Relaxed structures: P4/mmm BaNb7O9(001) on I41md NbAs(001)

5 cells of BaNb7O9(001) on 8 of NbAs(001), with [2-10] along [1-10]; the film is strained by +4.2% and +4.2% in the plane and −2.4% along its normal. The learned potential PET-MAD placed the film on the substrate, for up to three pairs of terminations. DFT then relaxed up to 6 Å on each side of the interface, with the rest of the substrate held and the rest of the film rigid, and the same atoms of each slab alone.

The interface (32 As, 5 Ba, 67 Nb and 45 O atoms), relaxed in r2SCAN+rVV10:
149
Lattice="6.9071 6.9071 0 -6.9071 6.9071 0 0 0 35.84" pbc="T T F"
As -1.729 5.173 6.967
As 1.724 5.173 6.967
As -5.183 8.627 6.967
As -1.729 8.627 6.967
As 1.724 8.627 6.967
As 5.178 8.627 6.967
As -1.729 12.08 6.967
As 1.724 12.08 6.967
Nb 0 3.447 7.891
Nb -3.453 6.901 7.891
Nb 0 6.901 7.891
Nb 3.454 6.901 7.891
Nb -3.453 10.354 7.891
Nb 0 10.354 7.891
Nb 3.454 10.354 7.891
Nb 0 13.808 7.891
As 0.001 1.72 9.89
As -3.453 5.173 9.89
As 0.001 5.173 9.89
As 3.454 5.173 9.89
As -3.453 8.627 9.89
As 0.001 8.627 9.89
As 3.454 8.627 9.89
As 0.001 12.08 9.89
Nb -1.725 3.448 10.863
Nb 1.728 3.448 10.863
Nb -5.179 6.902 10.863
Nb -1.725 6.902 10.863
Nb 1.728 6.902 10.863
Nb 5.182 6.902 10.863
Nb -1.725 10.355 10.863
Nb 1.728 10.355 10.863
As 0.011 3.466 12.823
As -3.449 6.901 12.824
As -0.003 6.901 12.824
As 3.459 6.902 12.824
As 6.904 6.903 12.823
As 3.445 10.337 12.822
As -3.455 10.357 12.827
As 0.004 10.353 12.827
Nb -1.717 1.736 13.778
Nb 1.722 1.726 13.776
Nb -1.734 5.16 13.777
Nb 1.734 5.198 13.805
Nb -1.723 8.639 13.802
Nb 1.723 8.605 13.804
Nb -1.728 12.071 13.802
Nb 1.734 12.078 13.776
As -5.186 6.903 15.747
As -1.659 6.913 15.746
As 5.117 6.89 15.747
As 1.775 10.312 15.749
As -1.725 3.45 15.789
As 1.68 3.491 15.752
As 1.731 6.901 15.798
As -1.725 10.355 15.793
Nb -0.056 1.644 16.592
Nb -3.402 5.256 16.58
Nb -3.525 8.666 16.586
Nb 0.073 12.04 16.59
Nb 0.066 5.136 16.742
Nb 3.394 8.67 16.737
Nb 3.502 5.229 16.756
Nb -0.042 8.573 16.751
Nb 1.729 6.915 18.587
O -0.356 0.803 18.742
O -3.095 6.119 18.741
O -4.381 9.013 18.743
O 0.923 11.725 18.74
O 0.837 4.893 18.789
O 3.739 6.015 18.758
O -0.284 7.816 18.76
O 2.628 8.934 18.788
Nb 0.306 2.839 18.916
O -1.72 3.457 18.945
Nb -3.732 4.077 18.912
Nb -2.344 8.335 18.901
O -1.728 10.372 18.935
Nb -1.103 12.418 18.901
Nb -0.344 0.705 20.798
Nb -3.106 6.215 20.793
Nb -4.474 8.99 20.796
Nb 1.03 11.745 20.791
Nb -1.721 3.462 20.91
O 3.087 4.159 20.896
Nb 1.023 4.88 20.855
O -1.029 5.562 20.904
Nb 3.761 6.214 20.855
O -5.176 6.915 20.851
Nb -0.297 7.616 20.854
O 4.491 8.27 20.904
Nb 2.434 8.947 20.853
O 0.374 9.673 20.894
Nb -1.724 10.37 20.897
O -0.335 0.702 22.916
Nb 0.375 2.761 22.922
Nb -3.82 4.167 22.918
O 1.035 4.853 22.933
O -3.107 6.225 22.915
O 3.793 6.215 22.929
Nb 1.731 6.917 22.919
O -0.333 7.613 22.928
Nb -2.431 8.274 22.918
O -4.484 8.984 22.916
O 2.428 8.981 22.931
O 1.037 11.75 22.913
Nb -1.015 12.464 22.918
O -1.724 3.459 22.975
O -1.721 10.37 22.97
Nb -0.344 0.694 25.022
Nb -1.719 3.465 25.023
O 3.113 4.155 24.995
Nb 1.037 4.839 25.022
O -1.031 5.537 24.995
Nb -3.107 6.22 25.022
Nb 3.807 6.228 25.023
O -5.176 6.918 24.995
Nb -0.338 7.61 25.023
O 4.494 8.3 24.995
Nb -4.482 8.991 25.023
Nb 2.418 8.983 25.022
O 0.35 9.681 24.995
Nb -1.726 10.364 25.022
Nb 1.044 11.754 25.023
Nb 0.349 2.776 26.976
Nb -3.795 4.157 26.976
Nb 1.73 6.92 26.976
Nb -2.414 8.301 26.976
Nb -1.032 12.446 26.976
O -0.342 0.701 27.108
O -1.724 3.465 27.107
O 1.039 4.845 27.108
O -3.105 6.227 27.108
O 3.801 6.228 27.107
O -0.343 7.61 27.107
O -4.487 8.991 27.107
O 2.421 8.989 27.108
O -1.724 10.371 27.108
O 1.038 11.754 27.107
Ba 3.108 4.158 28.765
Ba -1.036 5.539 28.765
Ba -5.18 6.921 28.765
Ba 4.49 8.302 28.765
Ba 0.345 9.684 28.765
O 0.346 2.773 28.952
O -3.798 4.154 28.952
O 1.728 6.917 28.952
O -2.417 8.299 28.952
O -1.035 12.443 28.952

The strained slab of P4/mmm BaNb7O9(001) alone (5 Ba, 35 Nb and 45 O atoms), relaxed in r2SCAN+rVV10:
85
Lattice="6.9071 6.9071 0 -6.9071 6.9071 0 0 0 24" pbc="T T F"
O -0.343 0.701 6.957
O -1.726 3.467 6.958
O 1.041 4.843 6.956
O -3.107 6.226 6.958
O 3.802 6.229 6.956
O -0.345 7.615 6.958
O -4.487 8.995 6.957
O 2.418 8.987 6.956
O -1.727 10.367 6.956
O 1.036 11.757 6.956
Nb 0.352 2.777 7.076
Nb -3.789 4.164 7.071
Nb 1.734 6.922 7.072
Nb -2.41 8.311 7.074
Nb -1.03 12.457 7.075
Nb -0.344 0.701 8.947
Nb -1.73 3.47 8.946
Nb 1.041 4.853 8.944
Nb -3.108 6.222 8.945
Nb 3.798 6.231 8.945
Nb -0.341 7.61 8.945
Nb -4.484 8.993 8.945
Nb 2.419 8.993 8.944
Nb -1.725 10.368 8.945
Nb 1.045 11.756 8.944
O 3.111 4.158 9.053
O -1.032 5.539 9.062
O -5.177 6.92 9.06
O 4.492 8.302 9.058
O 0.348 9.685 9.054
O -0.34 0.706 11.077
Nb 0.351 2.777 11.107
O -1.723 3.467 11.077
Nb -3.795 4.162 11.1
O 1.038 4.85 11.077
O -3.104 6.235 11.078
O 3.8 6.23 11.077
Nb 1.728 6.922 11.101
O -0.344 7.61 11.078
Nb -2.413 8.307 11.104
O -4.487 8.992 11.079
O 2.422 8.996 11.077
O -1.722 10.379 11.078
O 1.038 11.755 11.077
Nb -1.033 12.448 11.105
O 3.111 4.162 13.126
O -1.033 5.543 13.126
O -5.177 6.925 13.126
O 4.493 8.306 13.126
O 0.349 9.687 13.126
Nb -0.346 0.701 13.152
Nb -1.721 3.472 13.153
Nb 1.036 4.845 13.152
Nb -3.108 6.227 13.152
Nb 3.805 6.235 13.153
Nb -0.339 7.616 13.153
Nb -4.483 8.997 13.153
Nb 2.417 8.989 13.152
Nb -1.727 10.371 13.152
Nb 1.042 11.76 13.153
Nb 0.348 2.782 15.106
Nb -3.797 4.164 15.106
Nb 1.729 6.926 15.106
Nb -2.415 8.308 15.106
Nb -1.034 12.452 15.106
O -0.344 0.707 15.238
O -1.726 3.472 15.237
O 1.038 4.852 15.238
O -3.107 6.233 15.238
O 3.8 6.235 15.237
O -0.344 7.616 15.237
O -4.489 8.997 15.237
O 2.419 8.996 15.238
O -1.725 10.377 15.238
O 1.037 11.76 15.237
Ba 3.107 4.164 16.895
Ba -1.037 5.546 16.895
Ba -5.182 6.927 16.895
Ba 4.488 8.309 16.895
Ba 0.344 9.69 16.895
O 0.345 2.779 17.082
O -3.799 4.161 17.082
O 1.726 6.924 17.082
O -2.418 8.305 17.082
O -1.037 12.449 17.082

The interface (32 As, 5 Ba, 67 Nb and 45 O atoms), relaxed in r2SCAN+rVV10:
149
Lattice="6.9071 6.9071 0 -6.9071 6.9071 0 0 0 35.84" pbc="T T F"
As -1.729 5.173 6.875
As 1.724 5.173 6.875
As -5.183 8.627 6.875
As -1.729 8.627 6.875
As 1.724 8.627 6.875
As 5.178 8.627 6.875
As -1.729 12.08 6.875
As 1.724 12.08 6.875
Nb 0 3.447 7.799
Nb -3.453 6.901 7.799
Nb 0 6.901 7.799
Nb 3.454 6.901 7.799
Nb -3.453 10.354 7.799
Nb 0 10.354 7.799
Nb 3.454 10.354 7.799
Nb 0 13.808 7.799
As 0.001 1.72 9.798
As -3.453 5.173 9.798
As 0.001 5.173 9.798
As 3.454 5.173 9.798
As -3.453 8.627 9.798
As 0.001 8.627 9.798
As 3.454 8.627 9.798
As 0.001 12.08 9.798
Nb -1.725 3.448 10.771
Nb 1.728 3.448 10.771
Nb -5.179 6.902 10.771
Nb -1.725 6.902 10.771
Nb 1.728 6.902 10.771
Nb 5.182 6.902 10.771
Nb -1.725 10.355 10.771
Nb 1.728 10.355 10.771
As 0.098 3.369 12.726
As 3.367 7.013 12.749
As 3.477 10.316 12.675
As -0.003 13.804 12.677
As -3.394 6.961 12.784
As 0.026 7.004 12.802
As -3.506 10.259 12.79
As -0.059 10.285 12.781
Nb -1.615 5.129 13.411
Nb 5.033 5.208 13.405
Nb 1.761 12.052 13.539
Nb -1.682 1.722 13.74
Nb 1.73 5.207 13.75
Nb 1.767 8.749 13.834
Nb -5.237 8.514 13.861
Nb -1.758 8.639 13.994
Nb -0.232 11.197 15.346
Nb -3.186 6.002 15.371
As 5.194 6.62 15.612
As -1.759 3.78 15.666
As 1.712 3.52 15.815
As -5.728 6.545 15.816
As 1.751 6.993 15.816
As 2.33 10.536 15.807
Nb -0.208 1.797 16.082
As -1.423 7.412 16.416
As -2.183 9.987 16.362
Nb -0.036 5.311 16.799
Nb -4.066 8.229 16.841
Nb 3.84 8.494 16.773
Nb 3.38 5.218 16.859
Nb 0.465 9.1 16.885
O 4.401 8.741 18.609
O -0.4 5.475 18.725
O -4.409 7.686 18.718
O 3.57 4.894 18.774
O 0.62 9.747 18.757
Ba -3.312 4.57 18.952
Ba -0.598 12.803 18.964
Ba 0.899 3.116 19.214
Ba 2.068 7.241 19.291
Ba -1.928 8.709 19.412
O 0.081 1.05 20.715
O 1.499 12.138 20.697
O -1.32 3.798 20.755
O 1.493 5.18 20.816
O -2.649 6.536 20.76
O 4.27 6.638 20.779
O 0.096 7.933 20.826
O -4.025 9.42 20.819
O 2.844 9.404 20.778
O -1.253 10.837 20.77
Nb 3.587 4.613 20.931
Nb -0.582 5.803 20.901
Nb -4.703 7.307 20.857
Nb 4.862 8.69 20.871
Nb 0.799 10.063 20.886
Nb 0.12 1.07 22.806
O 0.787 3.135 22.844
Nb -1.284 3.822 22.833
Nb -2.692 6.6 22.83
Nb 4.25 6.621 22.842
O 2.176 7.293 22.848
O -1.967 8.675 22.822
Nb -4.052 9.315 22.849
Nb 2.876 9.375 22.839
Nb -1.244 10.76 22.837
Nb 1.486 12.146 22.815
O -3.356 4.531 22.866
Nb 1.46 5.221 22.857
Nb 0.11 7.985 22.852
O -0.577 12.829 22.854
O 0.1 1.072 24.909
O -1.28 3.841 24.909
Nb 3.561 4.532 24.88
O 1.482 5.216 24.909
Nb -0.583 5.913 24.88
O -2.663 6.598 24.909
O 4.246 6.604 24.909
Nb -4.727 7.295 24.88
O 0.101 7.986 24.909
Nb 4.943 8.676 24.88
O -4.043 9.367 24.909
O 2.863 9.361 24.909
Nb 0.798 10.058 24.88
O -1.281 10.742 24.909
O 1.483 12.13 24.909
O 0.794 3.148 26.941
O -3.35 4.529 26.941
O 2.176 7.292 26.941
O -1.969 8.674 26.941
O -0.587 12.818 26.941
Nb 0.1 1.078 27.058
Nb -1.279 3.825 27.059
Nb 1.481 5.223 27.058
Nb -2.663 6.604 27.058
Nb 4.246 6.588 27.059
Nb 0.102 7.97 27.059
Nb -4.042 9.351 27.059
Nb 2.863 9.367 27.058
Nb -1.282 10.748 27.058
Nb 1.484 12.114 27.059
Nb 3.57 4.54 28.931
Nb -0.574 5.921 28.931
Nb -4.719 7.302 28.931
Nb 4.951 8.684 28.931
Nb 0.807 10.065 28.931
O 0.095 1.078 29.058
O -1.284 3.832 29.058
O 1.476 5.222 29.058
O -2.668 6.604 29.058
O 4.242 6.595 29.058
O 0.098 7.976 29.058
O -4.046 9.358 29.058
O 2.858 9.366 29.058
O -1.286 10.748 29.058
O 1.479 12.12 29.058

The strained slab of P4/mmm BaNb7O9(001) alone (5 Ba, 35 Nb and 45 O atoms), relaxed in r2SCAN+rVV10:
85
Lattice="6.9071 6.9071 0 -6.9071 6.9071 0 0 0 24" pbc="T T F"
O 3.577 4.497 6.883
O -0.558 5.882 6.884
O -4.72 7.254 6.883
O 4.963 8.653 6.883
O 0.808 10.027 6.884
Ba 0.796 3.15 7.107
Ba -3.349 4.529 7.109
Ba 2.177 7.29 7.108
Ba -1.96 8.683 7.108
Ba -0.575 12.818 7.108
O 0.118 1.065 8.778
O -1.268 3.826 8.778
O 1.5 5.208 8.777
O -2.644 6.591 8.776
O 4.258 6.588 8.776
O 0.114 7.969 8.778
O -4.031 9.349 8.776
O 2.88 9.352 8.776
O -1.263 10.735 8.778
O 1.495 12.111 8.778
Nb 3.569 4.519 8.866
Nb -0.575 5.9 8.867
Nb -4.719 7.281 8.866
Nb 4.951 8.663 8.866
Nb 0.806 10.043 8.869
Nb 0.116 1.067 10.86
O 0.807 3.136 10.875
Nb -1.269 3.822 10.86
O -3.338 4.518 10.876
Nb 1.499 5.211 10.86
Nb -2.648 6.593 10.86
Nb 4.257 6.585 10.859
O 2.188 7.281 10.875
Nb 0.114 7.969 10.86
O -1.956 8.662 10.876
Nb -4.031 9.351 10.86
Nb 2.879 9.355 10.86
Nb -1.267 10.736 10.86
Nb 1.496 12.115 10.86
O -0.575 12.806 10.875
O 0.113 1.061 12.934
O -1.268 3.83 12.934
Nb 3.574 4.521 12.904
O 1.494 5.205 12.934
Nb -0.571 5.902 12.904
O -2.65 6.587 12.934
O 4.258 6.593 12.934
Nb -4.715 7.284 12.904
O 0.114 7.974 12.934
Nb 4.955 8.665 12.904
O 2.876 9.349 12.934
O -4.03 9.356 12.934
Nb 0.811 10.046 12.904
O -1.269 10.731 12.934
O 1.495 12.119 12.934
O 0.807 3.137 14.966
O -3.337 4.518 14.966
O 2.188 7.281 14.966
O -1.956 8.663 14.966
O -0.575 12.807 14.966
Nb 0.112 1.067 15.083
Nb -1.267 3.814 15.084
Nb 1.494 5.211 15.083
Nb -2.65 6.593 15.083
Nb 4.259 6.577 15.084
Nb 0.115 7.958 15.084
Nb -4.029 9.34 15.084
Nb 2.875 9.356 15.083
Nb -1.269 10.737 15.083
Nb 1.496 12.103 15.084
Nb 3.582 4.528 16.956
Nb -0.562 5.91 16.956
Nb -4.706 7.291 16.956
Nb 4.964 8.672 16.956
Nb 0.82 10.054 16.956
O 0.108 1.067 17.083
O -1.271 3.821 17.083
O 1.489 5.211 17.083
O -2.655 6.592 17.083
O 4.255 6.584 17.083
O 0.11 7.965 17.083
O -4.034 9.346 17.083
O 2.87 9.355 17.083
O -1.274 10.737 17.083
O 1.492 12.109 17.083
